Relaxed structures from a DFT study of B at the coincidence interface of Rh(111) with bcc Ta(110)

They can include metastable forms and reference structures, such as a clean host or a free molecule. Learned potentials proposed many of the starting structures, and made any amorphous part.

A periodic cell (BRh84Ta40), relaxed in r2SCAN with the first 22 atoms held:
125
Lattice="-4.0309 6.9817 0 -6.7181 -6.9817 0 -1.6862 0.5122 24.852" pbc="T T T"
Ta -6.962 -2.056 20.617
Ta -7.423 0.761 20.642
Ta -2.049 0.761 20.642
Ta -5.618 4.926 20.617
Ta -9.33 -3.496 20.652
Ta -9.821 -0.754 20.651
Ta -4.446 -0.754 20.651
Ta -10.343 2.073 20.652
Ta -4.969 2.073 20.652
Ta -7.986 3.486 20.652
Rh -5.959 -2.443 22.842
Rh -4.616 4.539 22.842
Rh -7.479 -4.71 22.873
Rh -8.701 -2.368 22.888
Rh -7.414 -0.171 22.936
Rh -8.74 2.199 22.877
Rh -3.366 2.199 22.877
Rh -6.136 2.272 22.873
Rh -7.358 4.614 22.888
Rh -6.07 6.811 22.936
Rh -10.134 -0.016 22.974
Rh -4.759 -0.016 22.974
Rh -7.066 -6.052 0.284
Rh -8.379 -3.725 0.286
Rh -5.703 -3.698 0.263
Rh -9.742 -1.395 0.288
Rh -7.086 -1.363 0.305
Rh -4.367 -1.395 0.291
Rh -1.711 -1.363 0.304
Rh -5.722 0.929 0.287
Rh -8.423 0.979 0.307
Rh -3.049 0.978 0.306
Rh -7.035 3.257 0.288
Rh -4.359 3.283 0.262
Rh -7.055 -4.486 2.465
Rh -8.406 -2.163 2.469
Rh -5.719 -2.159 2.472
Rh -3.029 -2.16 2.473
Rh -9.754 0.167 2.468
Rh -7.067 0.173 2.474
Rh -4.377 0.168 2.472
Rh -1.691 0.174 2.471
Rh -8.401 2.507 2.47
Rh -5.709 2.497 2.469
Rh -3.028 2.506 2.47
Rh -4.376 4.822 2.467
Rh -5.718 -5.265 4.647
Rh -7.065 -2.937 4.653
Rh -4.369 -2.937 4.656
Rh -8.404 -0.61 4.653
Rh -5.717 -0.606 4.655
Rh -3.026 -0.605 4.657
Rh -7.057 1.719 4.655
Rh -4.374 1.72 4.658
Rh -1.688 1.72 4.655
Rh -5.716 4.044 4.659
Rh -3.036 4.044 4.656
Rh -4.376 6.373 4.657
Rh -7.06 -6.043 6.84
Rh -8.415 -3.705 6.84
Rh -5.72 -3.723 6.814
Rh -9.75 -1.391 6.839
Rh -7.069 -1.393 6.828
Rh -4.354 -1.384 6.831
Rh -8.413 0.934 6.831
Rh -5.718 0.941 6.85
Rh -3.03 0.945 6.849
Rh -7.063 3.274 6.843
Rh -4.376 3.255 6.849
Rh -5.71 5.59 6.844
Rh -7.159 -4.525 8.996
Rh -8.426 -2.141 9.039
Rh -5.702 -2.093 8.952
Rh -3.007 -2.143 9.043
Rh -9.77 0.142 9.03
Rh -7.052 0.137 9.035
Rh -1.674 0.135 9.038
Rh -4.378 0.181 9.044
Rh -8.33 2.43 9.002
Rh -5.726 2.511 9.046
Rh -4.357 4.781 9.023
Rh -3.058 2.484 9.077
B -5.707 -3.71 10.173
Rh -5.691 -0.664 11.244
Rh -4.37 6.279 11.235
Rh -3.045 -0.556 11.26
Rh -8.421 -0.545 11.262
Rh -7.094 1.636 11.344
Rh -1.769 1.651 11.342
Rh -2.961 3.995 11.339
Rh -5.716 4.061 11.315
Rh -7.107 -2.859 11.417
Rh -9.899 1.634 11.416
Rh -4.478 1.729 11.357
Rh -4.241 -2.972 11.452
Ta -7.811 -4.147 13.582
Ta -5.446 -2.705 13.627
Ta -8.363 -1.403 13.599
Ta -2.969 -1.396 13.594
Ta -11.32 0.098 13.571
Ta -5.953 0.108 13.572
Ta -8.805 1.413 13.621
Ta -3.45 1.402 13.594
Ta -6.458 2.856 13.566
Ta -4.099 4.256 13.563
Ta -9.316 -3.455 15.941
Ta -9.839 -0.662 15.933
Ta -4.466 -0.663 15.934
Ta -2.031 0.73 15.944
Ta -5.539 4.913 15.939
Ta -6.323 -4.854 15.962
Ta -6.893 -2.065 15.954
Ta -7.403 0.73 15.958
Ta -4.979 2.126 15.952
Ta -7.961 3.529 15.952
Ta -7.815 -4.179 18.291
Ta -5.425 -2.773 18.273
Ta -8.375 -1.377 18.282
Ta -2.999 -1.376 18.28
Ta -11.313 0.017 18.293
Ta -5.938 0.018 18.299
Ta -8.895 1.423 18.292
Ta -3.521 1.42 18.285
Ta -6.469 2.806 18.29
Ta -4.081 4.207 18.267

A periodic cell (BRh84Ta40), relaxed in r2SCAN with the first 22 atoms held:
125
Lattice="-4.0309 6.9817 0 -6.7181 -6.9817 0 -1.6862 0.5122 24.852" pbc="T T T"
Ta -6.962 -2.056 20.617
Ta -7.423 0.761 20.642
Ta -2.049 0.761 20.642
Ta -5.618 4.926 20.617
Ta -9.33 -3.496 20.652
Ta -9.821 -0.754 20.651
Ta -4.446 -0.754 20.651
Ta -10.343 2.073 20.652
Ta -4.969 2.073 20.652
Ta -7.986 3.486 20.652
Rh -5.959 -2.443 22.842
Rh -4.616 4.539 22.842
Rh -7.479 -4.71 22.873
Rh -8.701 -2.368 22.888
Rh -7.414 -0.171 22.936
Rh -8.74 2.199 22.877
Rh -3.366 2.199 22.877
Rh -6.136 2.272 22.873
Rh -7.358 4.614 22.888
Rh -6.07 6.811 22.936
Rh -10.134 -0.016 22.974
Rh -4.759 -0.016 22.974
Rh -7.07 -6.044 0.286
Rh -8.382 -3.715 0.285
Rh -5.707 -3.69 0.261
Rh -9.745 -1.385 0.29
Rh -7.089 -1.354 0.301
Rh -4.371 -1.385 0.291
Rh -1.715 -1.354 0.306
Rh -5.725 0.939 0.286
Rh -8.428 0.988 0.304
Rh -3.053 0.988 0.306
Rh -7.039 3.267 0.287
Rh -4.363 3.293 0.262
Rh -7.061 -4.468 2.467
Rh -8.411 -2.145 2.466
Rh -5.727 -2.144 2.467
Rh -3.036 -2.145 2.473
Rh -9.758 0.186 2.47
Rh -7.074 0.189 2.469
Rh -4.385 0.183 2.47
Rh -1.698 0.191 2.474
Rh -8.408 2.523 2.467
Rh -5.716 2.514 2.464
Rh -3.032 2.525 2.469
Rh -4.38 4.842 2.471
Rh -7.067 1.742 4.646
Rh -4.378 1.741 4.645
Rh -5.728 -5.238 4.651
Rh -7.073 -2.915 4.658
Rh -4.385 -2.913 4.654
Rh -8.414 -0.586 4.654
Rh -5.726 -0.587 4.652
Rh -3.038 -0.583 4.657
Rh -1.694 1.743 4.658
Rh -5.723 4.07 4.652
Rh -3.033 4.068 4.657
Rh -4.38 6.4 4.657
Rh -7.073 -6.004 6.846
Rh -5.733 -3.686 6.842
Rh -9.749 -1.355 6.84
Rh -7.072 -1.366 6.838
Rh -4.388 -1.364 6.836
Rh -8.41 0.968 6.835
Rh -5.734 0.958 6.821
Rh -3.041 0.97 6.849
Rh -7.074 3.296 6.817
Rh -4.377 3.301 6.822
Rh -5.712 5.62 6.835
Rh -8.421 -3.686 6.853
Rh -8.415 -2.118 9.049
Rh -5.742 -2.14 9.018
Rh -3.031 -2.037 8.991
Rh -9.775 0.203 9.028
Rh -7.065 0.162 9.02
Rh -1.675 0.195 9.027
Rh -8.511 2.473 9.013
Rh -5.643 2.472 8.95
Rh -4.349 4.834 9.02
Rh -7.111 -4.429 9.054
Rh -4.399 0.2 9.052
Rh -3.041 2.527 9.072
B -7.028 3.263 10.144
Rh -5.726 -0.605 11.215
Rh -4.362 6.374 11.182
Rh -8.449 -0.499 11.256
Rh -3.05 -0.45 11.301
Rh -1.76 1.733 11.308
Rh -2.995 4.07 11.331
Rh -7.085 -2.848 11.358
Rh -4.395 -2.844 11.377
Rh -7.145 1.652 11.425
Rh -9.888 1.78 11.398
Rh -4.481 1.802 11.399
Rh -5.712 4.194 11.439
Ta -11.355 0.039 13.546
Ta -7.815 -4.196 13.562
Ta -5.476 -2.776 13.632
Ta -8.358 -1.455 13.562
Ta -3.004 -1.48 13.587
Ta -5.955 0.045 13.593
Ta -3.46 1.348 13.604
Ta -8.846 1.363 13.614
Ta -6.439 2.779 13.623
Ta -4.082 4.2 13.609
Ta -9.315 -3.498 15.939
Ta -9.85 -0.703 15.916
Ta -4.474 -0.709 15.944
Ta -2.036 0.686 15.941
Ta -5.55 4.872 15.945
Ta -6.34 -4.895 15.961
Ta -6.905 -2.105 15.951
Ta -7.417 0.691 15.953
Ta -4.983 2.081 15.978
Ta -7.975 3.487 15.956
Ta -7.818 -4.196 18.288
Ta -5.43 -2.794 18.273
Ta -8.381 -1.395 18.279
Ta -3.003 -1.397 18.283
Ta -11.316 -0.003 18.29
Ta -5.944 -0.003 18.301
Ta -8.903 1.401 18.289
Ta -3.525 1.399 18.289
Ta -6.474 2.786 18.297
Ta -4.085 4.189 18.268

A periodic cell (BRh84Ta40), relaxed in r2SCAN with the first 22 atoms held:
125
Lattice="-4.0309 6.9817 0 -6.7181 -6.9817 0 -1.6862 0.5122 24.852" pbc="T T T"
Ta -6.962 -2.056 20.617
Ta -7.423 0.761 20.642
Ta -2.049 0.761 20.642
Ta -5.618 4.926 20.617
Ta -9.33 -3.496 20.652
Ta -9.821 -0.754 20.651
Ta -4.446 -0.754 20.651
Ta -10.343 2.073 20.652
Ta -4.969 2.073 20.652
Ta -7.986 3.486 20.652
Rh -5.959 -2.443 22.842
Rh -4.616 4.539 22.842
Rh -7.479 -4.71 22.873
Rh -8.701 -2.368 22.888
Rh -7.414 -0.171 22.936
Rh -8.74 2.199 22.877
Rh -3.366 2.199 22.877
Rh -6.136 2.272 22.873
Rh -7.358 4.614 22.888
Rh -6.07 6.811 22.936
Rh -10.134 -0.016 22.974
Rh -4.759 -0.016 22.974
Rh -7.056 -6.043 0.287
Rh -8.37 -3.714 0.286
Rh -5.695 -3.688 0.26
Rh -9.734 -1.386 0.293
Rh -7.078 -1.354 0.305
Rh -4.36 -1.386 0.291
Rh -1.703 -1.353 0.306
Rh -5.713 0.938 0.285
Rh -8.414 0.989 0.305
Rh -3.039 0.988 0.308
Rh -7.026 3.268 0.285
Rh -4.35 3.293 0.261
Rh -7.038 -4.467 2.466
Rh -8.389 -2.145 2.475
Rh -5.706 -2.143 2.473
Rh -3.016 -2.145 2.473
Rh -9.736 0.185 2.471
Rh -7.053 0.19 2.468
Rh -4.364 0.184 2.47
Rh -1.677 0.191 2.473
Rh -8.385 2.525 2.467
Rh -5.696 2.514 2.462
Rh -3.012 2.524 2.47
Rh -4.36 4.84 2.473
Rh -5.694 -5.235 4.649
Rh -4.351 1.743 4.65
Rh -7.042 -2.916 4.664
Rh -4.355 -2.916 4.658
Rh -8.38 -0.585 4.657
Rh -5.7 -0.587 4.655
Rh -3.009 -0.586 4.653
Rh -7.04 1.742 4.654
Rh -1.663 1.747 4.651
Rh -5.696 4.063 4.654
Rh -3.006 4.065 4.662
Rh -4.348 6.397 4.654
Rh -7.017 -6.011 6.826
Rh -5.692 -3.693 6.849
Rh -7.03 -1.366 6.844
Rh -9.711 -1.348 6.842
Rh -4.347 -1.35 6.836
Rh -8.373 0.972 6.842
Rh -5.694 0.969 6.833
Rh -3.01 0.969 6.829
Rh -7.035 3.291 6.842
Rh -4.356 3.283 6.839
Rh -5.683 5.619 6.816
Rh -8.384 -3.687 6.858
Rh -7.042 -4.433 9.05
Rh -5.683 -2.158 9.026
Rh -3.074 -2.165 8.987
Rh -9.689 0.22 9.039
Rh -6.998 0.178 9.016
Rh -4.362 0.224 9.028
Rh -1.634 0.298 8.954
Rh -5.714 2.512 9.033
Rh -4.244 4.785 8.985
Rh -8.356 -2.107 9.051
Rh -8.384 2.508 9.076
Rh -3.016 2.507 9.085
B -5.661 5.658 10.137
Rh -5.623 -0.652 11.206
Rh -8.299 -0.518 11.248
Rh -7.023 -2.876 11.344
Rh -7.058 1.71 11.318
Rh -1.666 1.703 11.323
Rh -9.787 1.778 11.316
Rh -4.422 1.772 11.343
Rh -9.61 -2.976 11.376
Rh -4.286 -2.946 11.361
Rh -10.882 -0.661 11.374
Rh -3.03 -0.465 11.371
Rh -5.687 4.043 11.416
Ta -6.038 0.04 13.545
Ta -7.879 -4.161 13.571
Ta -5.495 -2.786 13.572
Ta -3.052 -1.485 13.621
Ta -8.434 -1.445 13.566
Ta -11.435 0.063 13.628
Ta -8.904 1.343 13.583
Ta -3.517 1.353 13.615
Ta -6.536 2.773 13.61
Ta -4.147 4.189 13.592
Ta -9.357 -3.49 15.945
Ta -6.934 -2.11 15.931
Ta -9.891 -0.701 15.942
Ta -4.527 -0.705 15.936
Ta -7.457 0.687 15.936
Ta -8.019 3.489 15.946
Ta -6.378 -4.894 15.951
Ta -2.092 0.695 15.967
Ta -5.03 2.083 15.965
Ta -5.584 4.872 15.957
Ta -7.838 -4.195 18.288
Ta -5.451 -2.795 18.266
Ta -8.397 -1.395 18.278
Ta -3.025 -1.399 18.287
Ta -11.336 -0.002 18.3
Ta -5.965 -0.006 18.292
Ta -8.92 1.403 18.285
Ta -3.548 1.4 18.293
Ta -6.494 2.784 18.291
Ta -4.103 4.19 18.273

A periodic cell (BRh84Ta40), relaxed in r2SCAN with the first 22 atoms held:
125
Lattice="-4.0309 6.9817 0 -6.7181 -6.9817 0 -1.6862 0.5122 24.852" pbc="T T T"
Ta -6.962 -2.056 20.617
Ta -7.423 0.761 20.642
Ta -2.049 0.761 20.642
Ta -5.618 4.926 20.617
Ta -9.33 -3.496 20.652
Ta -9.821 -0.754 20.651
Ta -4.446 -0.754 20.651
Ta -10.343 2.073 20.652
Ta -4.969 2.073 20.652
Ta -7.986 3.486 20.652
Rh -5.959 -2.443 22.842
Rh -4.616 4.539 22.842
Rh -7.479 -4.71 22.873
Rh -8.701 -2.368 22.888
Rh -7.414 -0.171 22.936
Rh -8.74 2.199 22.877
Rh -3.366 2.199 22.877
Rh -6.136 2.272 22.873
Rh -7.358 4.614 22.888
Rh -6.07 6.811 22.936
Rh -10.134 -0.016 22.974
Rh -4.759 -0.016 22.974
Rh -7.064 -6.04 0.287
Rh -8.378 -3.711 0.287
Rh -5.703 -3.685 0.263
Rh -9.741 -1.381 0.292
Rh -7.085 -1.35 0.305
Rh -4.367 -1.382 0.291
Rh -1.711 -1.35 0.303
Rh -5.722 0.941 0.286
Rh -8.423 0.992 0.306
Rh -3.049 0.991 0.305
Rh -7.035 3.271 0.285
Rh -4.359 3.296 0.26
Rh -7.053 -4.461 2.466
Rh -8.404 -2.139 2.473
Rh -5.718 -2.135 2.474
Rh -3.029 -2.138 2.471
Rh -9.752 0.192 2.471
Rh -7.065 0.197 2.474
Rh -4.379 0.191 2.472
Rh -1.692 0.197 2.472
Rh -8.399 2.532 2.47
Rh -5.71 2.52 2.461
Rh -3.028 2.529 2.466
Rh -4.375 4.845 2.47
Rh -5.712 -5.227 4.647
Rh -1.685 1.755 4.649
Rh -7.061 -2.903 4.661
Rh -4.371 -2.904 4.663
Rh -8.401 -0.579 4.655
Rh -5.716 -0.577 4.66
Rh -3.03 -0.579 4.654
Rh -7.055 1.752 4.653
Rh -4.375 1.752 4.653
Rh -5.718 4.072 4.656
Rh -3.03 4.076 4.656
Rh -4.372 6.403 4.653
Rh -7.058 -5.997 6.814
Rh -8.419 -3.679 6.839
Rh -5.71 -3.682 6.839
Rh -9.749 -1.353 6.835
Rh -7.053 -1.351 6.847
Rh -4.365 -1.343 6.845
Rh -8.399 0.991 6.834
Rh -5.716 0.982 6.843
Rh -3.03 0.991 6.835
Rh -7.062 3.307 6.848
Rh -4.379 3.295 6.845
Rh -5.703 5.621 6.832
Rh -7.073 -4.338 8.995
Rh -5.687 -2.129 9.027
Rh -3.021 -2.109 9.04
Rh -9.669 0.173 8.983
Rh -7.027 0.206 9.024
Rh -4.387 0.24 9.036
Rh -1.753 0.154 8.969
Rh -4.362 4.816 9.022
Rh -8.406 -2.099 9.05
Rh -5.74 2.55 9.05
Rh -3.063 2.545 9.061
Rh -8.392 2.551 9.058
B -7.068 -5.997 10.161
Rh -5.676 -0.606 11.197
Rh -9.678 -2.908 11.303
Rh -4.303 -2.884 11.297
Rh -8.365 -0.478 11.286
Rh -3.048 -0.494 11.272
Rh -7.125 1.73 11.311
Rh -5.733 4.128 11.335
Rh -4.317 6.284 11.348
Rh -7.08 -2.807 11.371
Rh -1.805 1.749 11.402
Rh -4.476 1.8 11.393
Rh -9.787 1.91 11.458
Ta -7.816 -4.185 13.605
Ta -5.449 -2.787 13.558
Ta -8.391 -1.479 13.575
Ta -2.996 -1.468 13.56
Ta -11.366 0.047 13.639
Ta -5.999 0.033 13.551
Ta -3.489 1.342 13.63
Ta -6.474 2.777 13.555
Ta -4.118 4.186 13.571
Ta -8.842 1.321 13.652
Ta -9.334 -3.498 15.947
Ta -6.902 -2.116 15.935
Ta -4.488 -0.714 15.917
Ta -7.984 3.477 15.922
Ta -5.563 4.868 15.936
Ta -6.346 -4.901 15.98
Ta -9.857 -0.713 15.95
Ta -7.415 0.679 15.953
Ta -2.06 0.686 15.968
Ta -5.005 2.08 15.958
Ta -7.823 -4.197 18.296
Ta -5.432 -2.796 18.264
Ta -8.383 -1.402 18.283
Ta -3.012 -1.402 18.277
Ta -11.325 -0.007 18.303
Ta -5.947 -0.008 18.292
Ta -8.904 1.399 18.293
Ta -3.534 1.398 18.291
Ta -6.479 2.784 18.283
Ta -4.092 4.188 18.27

A periodic cell (BRh84Ta40), relaxed in r2SCAN with the first 22 atoms held:
125
Lattice="-4.0309 6.9817 0 -6.7181 -6.9817 0 -1.6862 0.5122 24.852" pbc="T T T"
Ta -6.962 -2.056 20.617
Ta -7.423 0.761 20.642
Ta -2.049 0.761 20.642
Ta -5.618 4.926 20.617
Ta -9.33 -3.496 20.652
Ta -9.821 -0.754 20.651
Ta -4.446 -0.754 20.651
Ta -10.343 2.073 20.652
Ta -4.969 2.073 20.652
Ta -7.986 3.486 20.652
Rh -5.959 -2.443 22.842
Rh -4.616 4.539 22.842
Rh -7.479 -4.71 22.873
Rh -8.701 -2.368 22.888
Rh -7.414 -0.171 22.936
Rh -8.74 2.199 22.877
Rh -3.366 2.199 22.877
Rh -6.136 2.272 22.873
Rh -7.358 4.614 22.888
Rh -6.07 6.811 22.936
Rh -10.134 -0.016 22.974
Rh -4.759 -0.016 22.974
Rh -7.069 -6.05 0.285
Rh -8.382 -3.723 0.285
Rh -5.706 -3.696 0.262
Rh -9.745 -1.393 0.29
Rh -7.089 -1.362 0.304
Rh -4.37 -1.393 0.291
Rh -1.714 -1.361 0.305
Rh -5.725 0.931 0.287
Rh -8.426 0.981 0.305
Rh -3.052 0.981 0.307
Rh -7.037 3.26 0.287
Rh -4.362 3.286 0.262
Rh -7.059 -4.48 2.464
Rh -8.411 -2.157 2.474
Rh -5.725 -2.155 2.472
Rh -3.035 -2.157 2.472
Rh -9.757 0.172 2.466
Rh -7.072 0.177 2.469
Rh -4.383 0.172 2.471
Rh -1.696 0.18 2.472
Rh -8.407 2.511 2.467
Rh -5.715 2.5 2.466
Rh -3.032 2.512 2.47
Rh -4.38 4.827 2.472
Rh -5.726 -5.257 4.65
Rh -4.377 6.38 4.65
Rh -7.071 -2.934 4.658
Rh -4.379 -2.935 4.656
Rh -8.412 -0.602 4.656
Rh -5.726 -0.601 4.653
Rh -3.034 -0.6 4.652
Rh -7.064 1.726 4.652
Rh -4.38 1.729 4.654
Rh -1.694 1.728 4.655
Rh -5.723 4.048 4.657
Rh -3.038 4.049 4.664
Rh -7.071 -6.028 6.836
Rh -5.721 -3.724 6.836
Rh -9.753 -1.378 6.841
Rh -7.069 -1.374 6.833
Rh -4.376 -1.378 6.819
Rh -8.419 0.948 6.835
Rh -5.733 0.944 6.84
Rh -3.035 0.948 6.842
Rh -7.081 3.265 6.837
Rh -5.714 5.613 6.825
Rh -8.42 -3.705 6.851
Rh -4.385 3.265 6.852
Rh -7.1 -4.474 9.043
Rh -5.794 -2.22 8.972
Rh -2.936 -2.207 8.97
Rh -8.421 -2.134 9.04
Rh -9.781 0.187 9.026
Rh -7.085 0.172 9.014
Rh -1.663 0.171 9.016
Rh -4.392 0.267 9.009
Rh -4.349 4.801 9.021
Rh -8.435 2.467 9.068
Rh -5.756 2.499 9.061
Rh -3.046 2.501 9.072
B -4.344 -1.431 10.152
Rh -8.46 -0.53 11.222
Rh -4.371 6.314 11.21
Rh -7.092 -2.914 11.332
Rh -5.823 -0.662 11.333
Rh -7.11 1.654 11.323
Rh -1.742 1.699 11.304
Rh -2.971 4.031 11.328
Rh -5.711 4.09 11.338
Rh -2.997 -0.479 11.38
Rh -9.873 1.735 11.351
Rh -4.488 1.776 11.395
Rh -4.292 -3.037 11.457
Ta -11.319 0.088 13.55
Ta -7.802 -4.144 13.552
Ta -5.46 -2.715 13.62
Ta -8.33 -1.399 13.55
Ta -2.963 -1.437 13.641
Ta -5.92 0.124 13.645
Ta -8.822 1.412 13.585
Ta -3.431 1.393 13.605
Ta -6.453 2.837 13.578
Ta -4.085 4.249 13.565
Ta -6.321 -4.856 15.944
Ta -9.305 -3.46 15.927
Ta -6.895 -2.064 15.948
Ta -9.83 -0.669 15.911
Ta -2.015 0.724 15.945
Ta -4.456 -0.67 15.967
Ta -7.416 0.734 15.96
Ta -4.975 2.12 15.968
Ta -7.96 3.527 15.956
Ta -5.522 4.905 15.951
Ta -7.812 -4.178 18.282
Ta -5.426 -2.775 18.273
Ta -8.375 -1.378 18.276
Ta -2.994 -1.377 18.287
Ta -11.307 0.017 18.29
Ta -5.938 0.016 18.303
Ta -8.896 1.422 18.287
Ta -3.515 1.419 18.291
Ta -6.467 2.804 18.296
Ta -4.077 4.204 18.265

A periodic cell (BRh84Ta40), relaxed in r2SCAN with the first 22 atoms held:
125
Lattice="-4.0309 6.9817 0 -6.7181 -6.9817 0 -1.6862 0.5122 24.852" pbc="T T T"
Ta -6.962 -2.056 20.617
Ta -7.423 0.761 20.642
Ta -2.049 0.761 20.642
Ta -5.618 4.926 20.617
Ta -9.33 -3.496 20.652
Ta -9.821 -0.754 20.651
Ta -4.446 -0.754 20.651
Ta -10.343 2.073 20.652
Ta -4.969 2.073 20.652
Ta -7.986 3.486 20.652
Rh -5.959 -2.443 22.842
Rh -4.616 4.539 22.842
Rh -7.479 -4.71 22.873
Rh -8.701 -2.368 22.888
Rh -7.414 -0.171 22.936
Rh -8.74 2.199 22.877
Rh -3.366 2.199 22.877
Rh -6.136 2.272 22.873
Rh -7.358 4.614 22.888
Rh -6.07 6.811 22.936
Rh -10.134 -0.016 22.974
Rh -4.759 -0.016 22.974
Rh -7.07 -6.051 0.286
Rh -8.383 -3.723 0.284
Rh -5.706 -3.697 0.264
Rh -9.745 -1.393 0.287
Rh -7.089 -1.362 0.304
Rh -4.371 -1.394 0.291
Rh -1.716 -1.362 0.303
Rh -5.726 0.93 0.287
Rh -8.427 0.98 0.308
Rh -3.054 0.979 0.306
Rh -7.039 3.258 0.286
Rh -4.363 3.286 0.26
Rh -7.062 -4.483 2.464
Rh -8.413 -2.159 2.467
Rh -5.726 -2.156 2.472
Rh -3.035 -2.159 2.473
Rh -9.76 0.17 2.47
Rh -7.072 0.175 2.474
Rh -4.383 0.169 2.474
Rh -1.7 0.175 2.473
Rh -8.408 2.51 2.468
Rh -5.715 2.499 2.466
Rh -3.035 2.508 2.464
Rh -4.381 4.826 2.468
Rh -5.728 -5.256 4.647
Rh -7.064 1.724 4.648
Rh -7.07 -2.934 4.654
Rh -4.381 -2.932 4.655
Rh -8.411 -0.61 4.652
Rh -5.723 -0.607 4.66
Rh -3.037 -0.608 4.663
Rh -4.378 1.723 4.652
Rh -1.697 1.722 4.652
Rh -5.722 4.049 4.655
Rh -3.038 4.043 4.656
Rh -4.382 6.374 4.655
Rh -7.077 -6.026 6.833
Rh -8.424 -3.718 6.844
Rh -5.741 -3.717 6.83
Rh -9.747 -1.396 6.832
Rh -7.073 -1.389 6.838
Rh -8.413 0.947 6.813
Rh -5.728 0.949 6.842
Rh -3.042 0.941 6.845
Rh -7.056 3.273 6.824
Rh -4.38 3.259 6.844
Rh -5.717 5.596 6.846
Rh -4.377 -1.383 6.851
Rh -7.107 -4.465 9.044
Rh -8.418 -2.181 9.034
Rh -5.731 -2.177 9.028
Rh -9.861 0.119 8.975
Rh -7.013 0.125 8.998
Rh -4.391 0.183 9.041
Rh -1.695 0.157 9.024
Rh -5.727 2.522 9.032
Rh -8.416 2.62 8.97
Rh -4.362 4.773 9.03
Rh -3.018 -2.135 9.054
Rh -3.052 2.475 9.073
B -8.504 1.025 10.141
Rh -3.031 -0.547 11.246
Rh -4.382 6.271 11.239
Rh -7.065 -2.909 11.328
Rh -8.413 -0.652 11.31
Rh -5.666 -0.702 11.252
Rh -4.456 1.709 11.328
Rh -1.731 1.651 11.325
Rh -5.725 4.043 11.339
Rh -4.291 -2.961 11.352
Rh -7.028 1.666 11.415
Rh -2.955 3.985 11.36
Rh -9.905 1.757 11.481
Ta -7.835 -4.134 13.58
Ta -5.452 -2.74 13.568
Ta -8.355 -1.419 13.643
Ta -2.992 -1.404 13.565
Ta -11.328 0.107 13.56
Ta -5.96 0.102 13.572
Ta -3.46 1.407 13.583
Ta -6.473 2.87 13.619
Ta -4.11 4.264 13.571
Ta -8.812 1.394 13.657
Ta -9.32 -3.457 15.946
Ta -9.85 -0.664 15.945
Ta -4.469 -0.666 15.925
Ta -2.042 0.726 15.938
Ta -7.98 3.527 15.949
Ta -5.552 4.914 15.936
Ta -6.338 -4.861 15.965
Ta -6.885 -2.077 15.951
Ta -7.4 0.725 15.971
Ta -4.981 2.125 15.959
Ta -7.816 -4.181 18.291
Ta -5.427 -2.775 18.273
Ta -8.376 -1.378 18.286
Ta -3.002 -1.378 18.276
Ta -11.319 0.012 18.294
Ta -5.938 0.016 18.299
Ta -8.9 1.42 18.295
Ta -3.522 1.422 18.285
Ta -6.472 2.804 18.291
Ta -4.084 4.208 18.268
